Relaxed structures from a DFT study of Ba on Si's site in SiC (P63mc); 4H polytype, quasi-cubic (k) Si site

They can include metastable forms, forms that only their symmetry keeps from distorting, and reference structures, such as a clean host or a free molecule. Many lattices were held, and may come from another functional.

A supercell with the defect (1 Ba, 36 C and 35 Si atoms, charge -2), relaxed in r2SCAN:
72
Lattice="9.228 0 0 4.614 7.9917 0 0 0 10.0714" pbc="T T T"
Si 4.614 2.664 0.002
Ba 0 0 0.21
C 3.054 0.001 1.881
C 6.174 0.001 1.881
C 1.528 2.644 1.881
C 7.7 2.644 1.881
C 4.614 2.664 1.897
C 3.088 5.346 1.881
C 6.14 5.346 1.881
C 9.228 5.328 1.866
Si 3.072 1.773 2.523
Si 6.156 1.774 2.523
Si 4.614 4.444 2.523
Si 7.684 4.437 2.494
Si 10.771 4.436 2.494
Si 9.228 7.11 2.494
C 0 0 2.674
Si 9.228 1.821 2.658
Si 6.191 7.081 2.658
Si 12.265 7.081 2.658
C 3.072 1.773 4.421
C 6.156 1.774 4.422
C 4.614 4.444 4.421
C 7.691 4.44 4.38
C 10.765 4.441 4.38
C 9.228 7.102 4.38
C 9.228 1.881 4.516
C 6.243 7.051 4.516
C 12.213 7.051 4.516
Si 0 0 4.853
Si 9.228 5.328 5.015
Si 4.614 2.664 5.053
Si 7.685 2.698 5.062
Si 10.771 2.698 5.062
Si 6.179 5.306 5.062
Si 12.277 5.306 5.062
Si 7.722 7.979 5.062
Si 10.734 7.979 5.062
C 0 0 6.902
C 4.614 2.664 6.948
C 7.678 2.696 6.908
C 10.778 2.696 6.908
C 6.174 5.301 6.908
C 9.228 5.328 6.907
C 12.282 5.301 6.908
C 7.724 7.986 6.908
C 10.732 7.986 6.908
Si 1.568 0.905 7.506
Si 7.66 0.905 7.506
Si 9.228 3.547 7.537
Si 4.614 6.181 7.506
Si 7.686 6.218 7.537
Si 10.77 6.218 7.537
Si 4.614 0.887 7.59
Si 3.075 3.552 7.59
Si 6.153 3.552 7.59
C 1.863 1.075 9.259
C 7.366 1.075 9.259
C 4.614 5.841 9.259
C 9.228 3.546 9.435
C 7.685 6.218 9.435
C 10.77 6.218 9.435
C 4.614 0.877 9.479
C 3.066 3.557 9.479
C 6.161 3.557 9.479
Si 3.095 0.026 10.034
Si 6.134 0.027 10.033
Si 1.57 2.666 10.033
Si 7.658 2.667 10.034
Si 3.09 5.298 10.034
Si 6.138 5.298 10.033
Si 9.228 5.328 10.047

A supercell with the defect (1 Ba, 128 C and 127 Si atoms, charge -2), relaxed in r2SCAN:
256
Lattice="12.304 0 0 6.152 10.6556 0 0 0 20.1428" pbc="T T T"
Si 9.233 5.331 0.005
Si 15.377 5.33 0.004
Si 12.305 10.651 0.004
Ba 0.012 0.01 0.187
C 3.064 0.002 1.884
C 9.241 0.001 1.884
C 1.534 2.652 1.884
C 4.613 2.663 1.89
C 7.694 2.663 1.89
C 10.771 2.651 1.885
C 6.153 5.332 1.89
C 9.232 5.33 1.895
C 12.304 5.324 1.889
C 15.378 5.33 1.895
C 4.621 8.002 1.884
C 7.682 8.002 1.885
C 10.763 7.994 1.889
C 13.844 7.993 1.889
C 12.305 10.652 1.895
Si 3.072 1.774 2.525
Si 6.154 1.777 2.515
Si 9.236 1.772 2.525
Si 4.616 4.441 2.515
Si 7.692 4.441 2.515
Si 10.766 4.434 2.519
Si 13.846 4.435 2.519
Si 6.153 7.113 2.525
Si 9.223 7.107 2.519
Si 12.305 7.104 2.514
Si 15.387 7.106 2.519
Si 10.764 9.773 2.519
Si 13.847 9.773 2.519
Si 16.874 9.742 2.65
C 0 0 2.673
Si 12.306 1.83 2.652
Si 7.737 9.742 2.652
C 3.074 1.775 4.431
C 6.155 1.779 4.416
C 9.237 1.774 4.431
C 4.618 4.442 4.416
C 7.692 4.441 4.416
C 10.761 4.45 4.418
C 13.852 4.45 4.419
C 6.154 7.113 4.431
C 9.234 7.096 4.418
C 12.306 7.105 4.413
C 15.379 7.095 4.419
C 10.78 9.772 4.419
C 13.834 9.771 4.419
C 12.308 1.891 4.521
C 7.791 9.715 4.521
C 16.823 9.714 4.519
Si 0.002 0.001 4.81
Si 6.154 0.002 5.036
Si 4.615 2.665 5.038
Si 7.694 2.664 5.038
Si 3.078 5.329 5.036
Si 6.154 5.332 5.038
Si 9.229 5.329 5.036
Si 12.306 5.328 5.034
Si 10.767 7.993 5.034
Si 13.844 7.993 5.034
Si 10.76 2.69 5.08
Si 13.853 2.691 5.081
Si 7.71 7.974 5.08
Si 16.901 7.973 5.08
Si 9.257 10.652 5.081
Si 15.355 10.651 5.081
C 0.001 0 6.879
C 6.153 0.005 6.93
C 4.618 2.666 6.931
C 7.689 2.666 6.931
C 3.081 5.326 6.93
C 6.153 5.326 6.931
C 9.226 5.327 6.93
C 12.305 5.328 6.925
C 10.767 7.993 6.925
C 13.843 7.992 6.926
C 3.091 0.008 6.957
C 9.216 0.008 6.956
C 1.552 2.672 6.956
C 10.755 2.673 6.956
C 4.614 7.977 6.956
C 7.692 7.978 6.956
Si 1.52 0.877 7.541
Si 10.785 0.877 7.541
Si 6.152 8.901 7.541
Si 4.617 0.893 7.569
Si 7.687 0.892 7.569
Si 3.082 3.552 7.569
Si 6.153 3.552 7.558
Si 9.223 3.552 7.569
Si 12.305 3.551 7.562
Si 4.617 6.211 7.569
Si 7.688 6.211 7.569
Si 10.765 6.215 7.552
Si 13.844 6.215 7.552
Si 9.228 8.88 7.562
Si 12.304 8.882 7.552
Si 15.381 8.88 7.562
C 1.536 0.886 9.446
C 10.766 0.886 9.446
C 10.764 6.214 9.446
C 13.842 6.214 9.446
C 6.151 8.88 9.446
C 12.303 8.88 9.446
C 4.616 0.891 9.459
C 7.686 0.891 9.459
C 3.08 3.552 9.459
C 6.151 3.551 9.452
C 9.222 3.552 9.458
C 12.303 3.552 9.453
C 4.615 6.21 9.459
C 7.688 6.21 9.458
C 9.228 8.878 9.453
C 15.378 8.878 9.453
Si 0 0 10.068
Si 3.073 0.002 10.07
Si 6.152 0.002 10.075
Si 9.231 0.002 10.07
Si 1.539 2.66 10.07
Si 4.617 2.665 10.08
Si 7.688 2.665 10.08
Si 10.766 2.66 10.07
Si 3.078 5.326 10.075
Si 6.152 5.325 10.08
Si 9.226 5.326 10.075
Si 12.304 5.328 10.068
Si 4.617 7.993 10.07
Si 7.687 7.993 10.07
Si 10.766 7.991 10.068
Si 13.842 7.991 10.068
C 12.305 5.33 11.95
C 10.769 7.991 11.95
C 13.841 7.991 11.95
C 0.001 0.001 11.952
C 3.077 0 11.955
C 6.153 0.001 11.955
C 9.229 0 11.956
C 1.539 2.664 11.955
C 4.617 2.666 11.962
C 7.689 2.666 11.962
C 10.767 2.664 11.955
C 3.078 5.328 11.955
C 6.153 5.326 11.962
C 9.228 5.328 11.956
C 4.615 7.992 11.956
C 7.691 7.992 11.955
Si 3.079 1.778 12.588
Si 6.154 1.777 12.596
Si 9.229 1.777 12.589
Si 12.306 1.773 12.589
Si 4.615 4.441 12.596
Si 7.692 4.441 12.596
Si 10.769 4.444 12.583
Si 13.843 4.444 12.583
Si 6.154 7.104 12.589
Si 9.232 7.104 12.583
Si 12.306 7.105 12.585
Si 15.379 7.105 12.583
Si 7.688 9.771 12.59
Si 10.77 9.767 12.583
Si 13.842 9.767 12.583
Si 16.924 9.771 12.59
C 3.081 1.779 14.473
C 6.155 1.778 14.485
C 9.23 1.779 14.473
C 12.307 1.776 14.475
C 4.617 4.443 14.485
C 7.693 4.442 14.485
C 10.77 4.45 14.464
C 13.844 4.45 14.464
C 6.155 7.105 14.474
C 9.238 7.103 14.464
C 12.307 7.106 14.473
C 15.376 7.103 14.464
C 7.691 9.772 14.475
C 10.776 9.765 14.464
C 13.839 9.765 14.464
C 16.924 9.772 14.476
Si 0.003 0.002 15.139
Si 4.614 2.664 15.114
Si 7.695 2.664 15.114
Si 10.771 2.676 15.09
Si 13.842 2.676 15.089
Si 6.154 5.333 15.114
Si 9.234 5.331 15.106
Si 12.306 5.331 15.102
Si 15.379 5.332 15.106
Si 7.702 7.99 15.09
Si 10.77 7.992 15.102
Si 13.842 7.992 15.102
Si 16.909 7.99 15.09
Si 9.239 10.65 15.089
Si 15.374 10.649 15.09
Si 12.306 10.653 15.106
C 10.768 2.691 16.948
C 13.843 2.692 16.946
C 7.714 7.981 16.948
C 16.895 7.98 16.947
C 9.253 10.642 16.946
C 15.358 10.641 16.947
C 0.003 0.002 17.034
C 4.614 2.664 16.999
C 7.694 2.663 16.999
C 6.153 5.332 16.999
C 9.231 5.329 16.986
C 12.305 5.332 16.986
C 15.38 5.33 16.986
C 10.771 7.99 16.986
C 13.838 7.99 16.986
C 12.306 10.654 16.985
Si 1.601 0.923 17.592
Si 4.614 0.882 17.629
Si 7.693 0.881 17.629
Si 10.706 0.92 17.594
Si 12.305 3.547 17.604
Si 3.071 3.555 17.629
Si 6.153 3.552 17.632
Si 9.235 3.553 17.629
Si 4.61 6.221 17.629
Si 7.695 6.221 17.629
Si 10.766 6.215 17.621
Si 13.843 6.215 17.622
Si 6.15 8.812 17.595
Si 9.225 8.883 17.604
Si 12.304 8.88 17.622
Si 15.383 8.881 17.605
C 1.911 1.102 19.336
C 10.396 1.095 19.338
C 6.147 8.456 19.338
C 4.676 0.883 19.522
C 7.63 0.882 19.522
C 12.304 3.541 19.503
C 3.103 3.607 19.522
C 6.153 3.552 19.522
C 9.204 3.605 19.522
C 4.579 6.167 19.522
C 7.724 6.168 19.522
C 10.769 6.216 19.518
C 13.837 6.215 19.518
C 9.221 8.884 19.503
C 12.302 8.875 19.518
C 15.38 8.88 19.504
Si 3.134 0.031 20.105
Si 9.173 0.028 20.105
Si 1.595 2.698 20.105
Si 4.617 2.665 20.134
Si 7.69 2.664 20.134
Si 10.71 2.694 20.104
Si 6.152 5.328 20.134
Si 12.304 5.32 20.135
Si 4.612 7.931 20.105
Si 7.689 7.929 20.104
Si 10.76 7.995 20.135
Si 13.844 7.993 20.135

A supercell with the defect (1 Ba, 36 C and 35 Si atoms, charge -2), relaxed in HSE06 with r2SCAN's correction to the forces for the k-mesh:
72
Lattice="9.2062 0 0 4.6031 7.9728 0 0 0 10.0483" pbc="T T T"
Si 4.604 2.658 0.004
Ba 0.002 0.002 0.211
C 3.05 0.002 1.877
C 6.164 0.002 1.878
C 1.527 2.639 1.878
C 7.686 2.639 1.877
C 4.607 2.659 1.895
C 3.084 5.336 1.877
C 6.129 5.337 1.878
C 9.21 5.317 1.863
Si 3.071 1.773 2.519
Si 6.148 1.773 2.519
Si 4.609 4.438 2.519
Si 7.673 4.43 2.488
Si 10.752 4.43 2.488
Si 9.213 7.097 2.488
C 0.004 0.001 2.664
Si 9.213 1.821 2.654
Si 6.183 7.068 2.654
Si 12.242 7.069 2.654
C 3.076 1.778 4.412
C 6.151 1.778 4.412
C 4.613 4.441 4.412
C 7.684 4.438 4.369
C 10.749 4.438 4.369
C 9.216 7.093 4.369
C 9.217 1.883 4.509
C 6.237 7.043 4.509
C 12.195 7.043 4.509
Si 0.007 0.005 4.85
Si 4.61 2.663 5.043
Si 9.213 5.321 5.004
Si 7.673 2.697 5.051
Si 10.754 2.697 5.051
Si 6.171 5.298 5.051
Si 12.255 5.298 5.051
Si 7.712 7.966 5.051
Si 10.714 7.967 5.051
C 0.005 0.002 6.883
C 4.608 2.66 6.934
C 7.664 2.692 6.894
C 10.758 2.693 6.894
C 6.164 5.29 6.894
C 9.211 5.317 6.892
C 12.258 5.29 6.894
C 7.711 7.97 6.894
C 10.711 7.97 6.894
Si 1.566 0.903 7.487
Si 7.645 0.903 7.488
Si 9.208 3.539 7.522
Si 4.605 6.168 7.488
Si 7.67 6.203 7.522
Si 10.747 6.203 7.522
Si 4.605 0.886 7.577
Si 3.071 3.544 7.577
Si 6.14 3.544 7.577
C 1.855 1.069 9.237
C 7.348 1.068 9.238
C 4.6 5.828 9.238
C 9.204 3.535 9.415
C 7.665 6.201 9.415
C 10.742 6.201 9.415
C 4.601 0.872 9.461
C 3.057 3.547 9.461
C 6.145 3.547 9.461
Si 3.087 0.026 10.012
Si 6.121 0.026 10.012
Si 1.566 2.66 10.012
Si 7.641 2.66 10.012
Si 3.083 5.288 10.012
Si 6.124 5.288 10.012
Si 9.207 5.315 10.025

A supercell with the defect (1 Ba, 36 C and 35 Si atoms, charge -2), relaxed in PBEsol with r2SCAN's correction to the forces for the k-mesh:
72
Lattice="9.2371 0 0 4.6185 7.9995 0 0 0 10.0796" pbc="T T T"
Si 4.618 2.666 0.006
Ba 0.004 0.001 0.21
C 3.061 0.003 1.883
C 6.184 0.002 1.884
C 1.533 2.648 1.883
C 7.712 2.648 1.883
C 4.623 2.668 1.902
C 9.241 5.334 1.868
C 3.095 5.353 1.883
C 6.15 5.353 1.883
Si 3.082 1.779 2.527
Si 6.168 1.779 2.527
Si 7.699 4.445 2.496
Si 10.788 4.445 2.496
Si 4.625 4.452 2.527
Si 9.244 7.121 2.496
C 0.004 0.001 2.673
Si 9.244 1.829 2.656
Si 6.206 7.091 2.657
Si 12.281 7.091 2.656
C 3.086 1.784 4.426
C 6.172 1.785 4.427
C 4.629 4.457 4.426
C 7.71 4.454 4.382
C 10.785 4.455 4.382
C 9.247 7.117 4.382
C 9.248 1.889 4.521
C 6.258 7.068 4.522
C 12.237 7.069 4.521
Si 0.007 0.006 4.861
Si 9.244 5.339 5.02
Si 4.625 2.673 5.06
Si 7.698 2.708 5.066
Si 10.791 2.708 5.066
Si 6.192 5.316 5.066
Si 12.296 5.316 5.066
Si 7.739 7.994 5.066
Si 10.75 7.995 5.066
C 0.005 0.002 6.898
C 7.689 2.7 6.917
C 10.794 2.701 6.916
C 6.184 5.308 6.917
C 9.241 5.335 6.914
C 12.299 5.308 6.917
C 7.737 7.997 6.917
C 10.747 7.997 6.917
C 4.623 2.668 6.957
Si 1.569 0.905 7.505
Si 7.672 0.903 7.507
Si 9.239 3.55 7.545
Si 4.62 6.191 7.506
Si 7.695 6.224 7.545
Si 10.783 6.224 7.545
Si 4.62 0.889 7.603
Si 3.081 3.555 7.603
Si 6.159 3.555 7.602
C 1.859 1.071 9.266
C 7.377 1.068 9.268
C 4.614 5.851 9.267
C 9.234 3.548 9.444
C 7.691 6.221 9.444
C 10.776 6.22 9.444
C 4.617 0.874 9.493
C 3.067 3.558 9.492
C 6.164 3.557 9.491
Si 3.096 0.021 10.048
Si 6.144 0.021 10.048
Si 1.567 2.67 10.047
Si 7.671 2.669 10.048
Si 3.089 5.309 10.048
Si 6.147 5.308 10.047
Si 9.237 5.333 10.056
